Relaxed point defects in NiPt (P4/mmm)

Each is one defect in a periodic cell, named by the atoms that it adds and removes. Nearby atoms may have rearranged, and its site needn't be the most stable one. Unless it was free, the lattice is the bulk crystal's, which may come from another functional.

One Ni vacancy (Ni31Pt32, net moment 40.5 μB), relaxed in r2SCAN:
63
Lattice="5.4199 5.4199 -7.1446 5.4199 -5.4199 -7.1446 -5.4199 -5.4199 -7.1446" pbc="T T T"
Pt 4.075 -4.075 -19.657
Ni 2.717 -5.42 -17.863
Ni 5.42 -2.717 -17.863
Pt 4.065 -4.065 -16.065
Ni 2.702 -5.42 -14.289
Ni 2.696 -2.696 -14.289
Ni 5.42 -2.702 -14.289
Pt 1.351 -6.778 -12.508
Pt 1.351 -4.062 -12.508
Pt 4.065 -4.065 -12.513
Pt 4.062 -1.351 -12.508
Pt 6.778 -1.351 -12.508
Pt -1.345 -1.345 -12.513
Pt 1.345 -1.345 -12.513
Pt 1.345 1.345 -12.513
Ni 0 -5.42 -10.717
Ni 2.717 -5.42 -10.716
Ni 0 -2.703 -10.718
Ni 2.71 -2.71 -10.717
Ni 5.42 -2.717 -10.716
Ni 0 0 -10.723
Ni 2.703 0 -10.718
Ni 5.42 0 -10.717
Pt -1.358 -6.771 -8.926
Pt 1.358 -6.771 -8.926
Pt -1.358 -4.069 -8.926
Pt 1.358 -4.069 -8.926
Pt 4.075 -4.075 -8.921
Pt -1.355 -1.355 -8.92
Pt 1.355 -1.355 -8.92
Pt 4.069 -1.358 -8.926
Pt 6.771 -1.358 -8.926
Pt 1.355 1.355 -8.92
Pt 4.069 1.358 -8.926
Pt 6.771 1.358 -8.926
Ni -2.732 -5.42 -7.145
Ni 0 -5.42 -7.145
Ni 2.732 -5.42 -7.145
Ni -2.724 -2.724 -7.145
Ni 0 -2.718 -7.145
Ni 2.724 -2.724 -7.145
Ni 5.42 -2.732 -7.145
Ni 0 0 -7.145
Ni 2.718 0 -7.145
Ni 5.42 0 -7.145
Ni 2.724 2.724 -7.145
Ni 5.42 2.732 -7.145
Pt -1.358 -4.069 -5.363
Pt 1.358 -4.069 -5.363
Pt -1.355 -1.355 -5.369
Pt 1.355 -1.355 -5.369
Pt 4.069 -1.358 -5.363
Pt 1.355 1.355 -5.369
Pt 4.069 1.358 -5.363
Ni -2.71 -2.71 -3.572
Ni 0 -2.703 -3.571
Ni 2.71 -2.71 -3.572
Ni 0 0 -3.566
Ni 2.703 0 -3.571
Ni 2.71 2.71 -3.572
Pt -1.345 -1.345 -1.777
Pt 1.345 -1.345 -1.777
Pt 1.345 1.345 -1.777
